Relaxed structures from a DFT study of these cases:
- interstitial Cl in Ag (Fm-3m)
- Cl on Ag's site in Ag (Fm-3m)

They can include metastable forms and reference structures, such as a clean host or a free molecule. Learned potentials proposed many of the starting structures, and made any amorphous part.

A periodic cell (216 Ag and 1 Cl atoms), relaxed in r2SCAN:
217
Lattice="0 12.314 12.314 12.314 0 12.314 12.314 12.314 0" pbc="T T T"
Cl 2.052 2.052 2.052
Ag 6.23 4.191 2.052
Ag 4.191 6.23 2.052
Ag 8.229 6.177 2.052
Ag 6.177 8.229 2.052
Ag 10.242 8.19 2.052
Ag 8.19 10.242 2.052
Ag 12.227 10.189 2.052
Ag 10.189 12.227 2.052
Ag 4.122 4.122 4.122
Ag 6.176 6.176 4.127
Ag 8.209 8.209 4.115
Ag 10.243 10.243 4.127
Ag 12.297 12.297 4.122
Ag 6.23 2.052 4.191
Ag 2.052 6.23 4.191
Ag 14.366 10.189 4.191
Ag 10.189 14.366 4.191
Ag 14.366 14.366 4.555
Ag 4.191 2.052 6.23
Ag 8.229 2.052 6.177
Ag 6.176 4.127 6.176
Ag 2.052 4.191 6.23
Ag 4.127 6.176 6.176
Ag 8.216 6.163 6.163
Ag 2.052 8.229 6.177
Ag 6.163 8.216 6.163
Ag 10.256 8.203 6.163
Ag 14.366 8.19 6.177
Ag 12.292 10.243 6.176
Ag 8.203 10.256 6.163
Ag 14.366 12.227 6.23
Ag 10.243 12.292 6.176
Ag 8.19 14.366 6.177
Ag 12.227 14.366 6.23
Ag 6.177 2.052 8.229
Ag 10.242 2.052 8.19
Ag 8.209 4.115 8.209
Ag 2.052 6.177 8.229
Ag 6.163 6.163 8.216
Ag 10.256 6.163 8.203
Ag 14.366 6.177 8.19
Ag 4.115 8.209 8.209
Ag 8.209 8.209 8.209
Ag 12.303 8.209 8.209
Ag 2.052 10.242 8.19
Ag 14.366 10.242 8.229
Ag 6.163 10.256 8.203
Ag 10.256 10.256 8.216
Ag 8.209 12.303 8.209
Ag 12.305 12.305 8.231
Ag 16.428 12.305 8.231
Ag 6.177 14.366 8.19
Ag 10.242 14.366 8.229
Ag 14.366 14.366 8.202
Ag 12.305 16.428 8.231
Ag 16.428 16.428 8.231
Ag 8.19 2.052 10.242
Ag 12.227 2.052 10.189
Ag 10.243 4.127 10.243
Ag 14.366 4.191 10.189
Ag 12.292 6.176 10.243
Ag 2.052 8.19 10.242
Ag 14.366 8.229 10.242
Ag 4.127 10.243 10.243
Ag 2.052 12.227 10.189
Ag 6.176 12.292 10.243
Ag 4.191 14.366 10.189
Ag 8.229 14.366 10.242
Ag 8.203 6.163 10.256
Ag 6.163 8.203 10.256
Ag 10.256 8.216 10.256
Ag 8.216 10.256 10.256
Ag 12.312 10.265 10.265
Ag 16.421 10.265 10.265
Ag 10.265 12.312 10.265
Ag 14.366 12.315 10.263
Ag 18.467 12.312 10.265
Ag 12.315 14.366 10.263
Ag 16.417 14.366 10.263
Ag 10.265 16.421 10.265
Ag 14.366 16.417 10.263
Ag 18.467 16.421 10.265
Ag 12.312 18.467 10.265
Ag 16.421 18.467 10.265
Ag 10.189 2.052 12.227
Ag 14.366 6.23 12.227
Ag 2.052 10.189 12.227
Ag 6.23 14.366 12.227
Ag 12.297 4.122 12.297
Ag 10.243 6.176 12.292
Ag 8.209 8.209 12.303
Ag 12.305 8.231 12.305
Ag 16.428 8.231 12.305
Ag 6.176 10.243 12.292
Ag 10.265 10.265 12.312
Ag 14.366 10.263 12.315
Ag 18.467 10.265 12.312
Ag 4.122 12.297 12.297
Ag 8.231 12.305 12.305
Ag 12.316 12.316 12.316
Ag 16.417 12.316 12.316
Ag 20.502 12.305 12.305
Ag 10.263 14.366 12.315
Ag 14.366 14.366 12.315
Ag 18.47 14.366 12.315
Ag 8.231 16.428 12.305
Ag 12.316 16.417 12.316
Ag 16.417 16.417 12.316
Ag 20.502 16.428 12.305
Ag 10.265 18.467 12.312
Ag 14.366 18.47 12.315
Ag 18.467 18.467 12.312
Ag 12.305 20.502 12.305
Ag 16.428 20.502 12.305
Ag 10.189 4.191 14.366
Ag 14.366 4.555 14.366
Ag 8.19 6.177 14.366
Ag 12.227 6.23 14.366
Ag 6.177 8.19 14.366
Ag 10.242 8.229 14.366
Ag 14.366 8.202 14.366
Ag 4.191 10.189 14.366
Ag 8.229 10.242 14.366
Ag 12.315 10.263 14.366
Ag 16.417 10.263 14.366
Ag 6.23 12.227 14.366
Ag 10.263 12.315 14.366
Ag 14.366 12.315 14.366
Ag 18.47 12.315 14.366
Ag 4.555 14.366 14.366
Ag 8.202 14.366 14.366
Ag 12.315 14.366 14.366
Ag 16.417 14.366 14.366
Ag 20.531 14.366 14.366
Ag 24.178 14.366 14.366
Ag 10.263 16.417 14.366
Ag 14.366 16.417 14.366
Ag 18.47 16.417 14.366
Ag 12.315 18.47 14.366
Ag 16.417 18.47 14.366
Ag 14.366 20.531 14.366
Ag 14.366 24.178 14.366
Ag 12.305 8.231 16.428
Ag 16.428 8.231 16.428
Ag 10.265 10.265 16.421
Ag 14.366 10.263 16.417
Ag 18.467 10.265 16.421
Ag 8.231 12.305 16.428
Ag 12.316 12.316 16.417
Ag 16.417 12.316 16.417
Ag 20.502 12.305 16.428
Ag 10.263 14.366 16.417
Ag 14.366 14.366 16.417
Ag 18.47 14.366 16.417
Ag 8.231 16.428 16.428
Ag 12.316 16.417 16.417
Ag 16.417 16.417 16.417
Ag 20.502 16.428 16.428
Ag 24.611 16.436 16.436
Ag 10.265 18.467 16.421
Ag 14.366 18.47 16.417
Ag 18.467 18.467 16.421
Ag 22.556 18.49 16.441
Ag 12.305 20.502 16.428
Ag 16.428 20.502 16.428
Ag 20.523 20.523 16.429
Ag 18.49 22.556 16.441
Ag 16.436 24.611 16.436
Ag 12.312 10.265 18.467
Ag 16.421 10.265 18.467
Ag 10.265 12.312 18.467
Ag 14.366 12.315 18.47
Ag 18.467 12.312 18.467
Ag 12.315 14.366 18.47
Ag 16.417 14.366 18.47
Ag 10.265 16.421 18.467
Ag 14.366 16.417 18.47
Ag 18.467 16.421 18.467
Ag 22.556 16.441 18.49
Ag 12.312 18.467 18.467
Ag 16.421 18.467 18.467
Ag 20.516 18.477 18.477
Ag 24.606 18.49 18.49
Ag 18.477 20.516 18.477
Ag 22.57 20.53 18.477
Ag 16.441 22.556 18.49
Ag 20.53 22.57 18.477
Ag 18.49 24.606 18.49
Ag 12.305 12.305 20.502
Ag 16.428 12.305 20.502
Ag 14.366 14.366 20.531
Ag 12.305 16.428 20.502
Ag 16.428 16.428 20.502
Ag 20.523 16.429 20.523
Ag 18.477 18.477 20.516
Ag 22.57 18.477 20.53
Ag 16.429 20.523 20.523
Ag 20.523 20.523 20.523
Ag 24.617 20.523 20.523
Ag 18.477 22.57 20.53
Ag 22.57 22.57 20.516
Ag 20.523 24.617 20.523
Ag 18.49 16.441 22.556
Ag 16.441 18.49 22.556
Ag 20.53 18.477 22.57
Ag 18.477 20.53 22.57
Ag 22.57 20.516 22.57
Ag 20.516 22.57 22.57
Ag 24.606 22.556 22.556
Ag 22.556 24.606 22.556
Ag 14.366 14.366 24.178
Ag 16.436 16.436 24.611
Ag 18.49 18.49 24.606
Ag 20.523 20.523 24.617
Ag 22.556 22.556 24.606
Ag 24.611 24.611 24.611

A periodic cell (215 Ag and 1 Cl atoms), relaxed in r2SCAN:
216
Lattice="0 12.314 12.314 12.314 0 12.314 12.314 12.314 0" pbc="T T T"
Cl 0 0 0
Ag 2.096 2.096 0
Ag 4.12 4.12 0
Ag 6.157 6.157 0
Ag 8.194 8.194 0
Ag 10.218 10.218 0
Ag 2.096 0 2.096
Ag 0 2.096 2.096
Ag 4.112 2.055 2.055
Ag 2.055 4.112 2.055
Ag 6.159 4.105 2.055
Ag 4.105 6.159 2.055
Ag 8.209 6.155 2.055
Ag 6.155 8.209 2.055
Ag 10.259 8.202 2.055
Ag 12.314 10.218 2.096
Ag 8.202 10.259 2.055
Ag 10.218 12.314 2.096
Ag 4.12 0 4.12
Ag 2.055 2.055 4.112
Ag 6.159 2.055 4.105
Ag 0 4.12 4.12
Ag 4.106 4.106 4.106
Ag 8.209 4.105 4.105
Ag 2.055 6.159 4.105
Ag 6.157 6.157 4.105
Ag 10.259 6.155 4.105
Ag 4.105 8.209 4.105
Ag 8.208 8.208 4.106
Ag 12.314 8.194 4.12
Ag 6.155 10.259 4.105
Ag 10.259 10.259 4.112
Ag 14.369 10.259 4.112
Ag 8.194 12.314 4.12
Ag 12.314 12.314 4.109
Ag 10.259 14.369 4.112
Ag 6.157 0 6.157
Ag 4.105 2.055 6.159
Ag 8.209 2.055 6.155
Ag 2.055 4.105 6.159
Ag 6.157 4.105 6.157
Ag 10.259 4.105 6.155
Ag 0 6.157 6.157
Ag 4.105 6.157 6.157
Ag 8.209 6.157 6.157
Ag 12.314 6.157 6.157
Ag 2.055 8.209 6.155
Ag 6.157 8.209 6.157
Ag 10.259 8.209 6.159
Ag 14.369 8.209 6.159
Ag 4.105 10.259 6.155
Ag 8.209 10.259 6.159
Ag 12.314 10.261 6.164
Ag 16.419 10.259 6.159
Ag 6.157 12.314 6.157
Ag 10.261 12.314 6.164
Ag 14.367 12.314 6.164
Ag 8.209 14.369 6.159
Ag 12.314 14.367 6.164
Ag 10.259 16.419 6.159
Ag 8.194 0 8.194
Ag 6.155 2.055 8.209
Ag 10.259 2.055 8.202
Ag 4.105 4.105 8.209
Ag 8.208 4.106 8.208
Ag 12.314 4.12 8.194
Ag 2.055 6.155 8.209
Ag 6.157 6.157 8.209
Ag 10.259 6.159 8.209
Ag 14.369 6.159 8.209
Ag 0 8.194 8.194
Ag 4.106 8.208 8.208
Ag 8.209 8.209 8.209
Ag 12.314 8.21 8.21
Ag 16.419 8.209 8.209
Ag 2.055 10.259 8.202
Ag 6.159 10.259 8.209
Ag 10.261 10.261 8.211
Ag 14.367 10.261 8.211
Ag 18.469 10.259 8.209
Ag 4.12 12.314 8.194
Ag 8.21 12.314 8.21
Ag 12.314 12.314 8.212
Ag 16.418 12.314 8.21
Ag 6.159 14.369 8.209
Ag 10.261 14.367 8.211
Ag 14.367 14.367 8.211
Ag 8.209 16.419 8.209
Ag 12.314 16.418 8.21
Ag 10.259 18.469 8.209
Ag 10.218 0 10.218
Ag 12.314 2.096 10.218
Ag 0 10.218 10.218
Ag 2.096 12.314 10.218
Ag 8.202 2.055 10.259
Ag 6.155 4.105 10.259
Ag 10.259 4.112 10.259
Ag 14.369 4.112 10.259
Ag 4.105 6.155 10.259
Ag 8.209 6.159 10.259
Ag 12.314 6.164 10.261
Ag 16.419 6.159 10.259
Ag 2.055 8.202 10.259
Ag 6.159 8.209 10.259
Ag 10.261 8.211 10.261
Ag 14.367 8.211 10.261
Ag 18.469 8.209 10.259
Ag 4.112 10.259 10.259
Ag 8.211 10.261 10.261
Ag 12.314 10.262 10.262
Ag 16.417 10.261 10.261
Ag 20.516 10.259 10.259
Ag 6.164 12.314 10.261
Ag 10.262 12.314 10.262
Ag 14.366 12.314 10.262
Ag 18.464 12.314 10.261
Ag 4.112 14.369 10.259
Ag 8.211 14.367 10.261
Ag 12.314 14.366 10.262
Ag 16.417 14.367 10.261
Ag 6.159 16.419 10.259
Ag 10.261 16.417 10.261
Ag 14.367 16.417 10.261
Ag 8.209 18.469 10.259
Ag 12.314 18.464 10.261
Ag 10.259 20.516 10.259
Ag 10.218 2.096 12.314
Ag 8.194 4.12 12.314
Ag 12.314 4.109 12.314
Ag 6.157 6.157 12.314
Ag 10.261 6.164 12.314
Ag 14.367 6.164 12.314
Ag 4.12 8.194 12.314
Ag 8.21 8.21 12.314
Ag 12.314 8.212 12.314
Ag 16.418 8.21 12.314
Ag 2.096 10.218 12.314
Ag 6.164 10.261 12.314
Ag 10.262 10.262 12.314
Ag 14.366 10.262 12.314
Ag 18.464 10.261 12.314
Ag 4.109 12.314 12.314
Ag 8.212 12.314 12.314
Ag 12.314 12.314 12.314
Ag 16.416 12.314 12.314
Ag 20.518 12.314 12.314
Ag 6.164 14.367 12.314
Ag 10.262 14.366 12.314
Ag 14.366 14.366 12.314
Ag 18.464 14.367 12.314
Ag 8.21 16.418 12.314
Ag 12.314 16.416 12.314
Ag 16.418 16.418 12.314
Ag 10.261 18.464 12.314
Ag 14.367 18.464 12.314
Ag 12.314 20.518 12.314
Ag 10.259 4.112 14.369
Ag 8.209 6.159 14.369
Ag 12.314 6.164 14.367
Ag 6.159 8.209 14.369
Ag 10.261 8.211 14.367
Ag 14.367 8.211 14.367
Ag 4.112 10.259 14.369
Ag 8.211 10.261 14.367
Ag 12.314 10.262 14.366
Ag 16.417 10.261 14.367
Ag 6.164 12.314 14.367
Ag 10.262 12.314 14.366
Ag 14.366 12.314 14.366
Ag 18.464 12.314 14.367
Ag 8.211 14.367 14.367
Ag 12.314 14.366 14.366
Ag 16.417 14.367 14.367
Ag 20.516 14.369 14.369
Ag 10.261 16.417 14.367
Ag 14.367 16.417 14.367
Ag 18.469 16.419 14.369
Ag 12.314 18.464 14.367
Ag 16.419 18.469 14.369
Ag 14.369 20.516 14.369
Ag 10.259 6.159 16.419
Ag 8.209 8.209 16.419
Ag 12.314 8.21 16.418
Ag 6.159 10.259 16.419
Ag 10.261 10.261 16.417
Ag 14.367 10.261 16.417
Ag 8.21 12.314 16.418
Ag 12.314 12.314 16.416
Ag 16.418 12.314 16.418
Ag 10.261 14.367 16.417
Ag 14.367 14.367 16.417
Ag 18.469 14.369 16.419
Ag 12.314 16.418 16.418
Ag 16.419 16.419 16.419
Ag 20.522 16.42 16.42
Ag 14.369 18.469 16.419
Ag 18.471 18.471 16.419
Ag 16.42 20.522 16.42
Ag 10.259 8.209 18.469
Ag 8.209 10.259 18.469
Ag 12.314 10.261 18.464
Ag 10.261 12.314 18.464
Ag 14.367 12.314 18.464
Ag 12.314 14.367 18.464
Ag 16.419 14.369 18.469
Ag 14.369 16.419 18.469
Ag 18.471 16.419 18.471
Ag 16.419 18.471 18.471
Ag 20.523 18.471 18.471
Ag 18.471 20.523 18.471
Ag 10.259 10.259 20.516
Ag 12.314 12.314 20.518
Ag 14.369 14.369 20.516
Ag 16.42 16.42 20.522
Ag 18.471 18.471 20.523
Ag 20.522 20.522 20.522
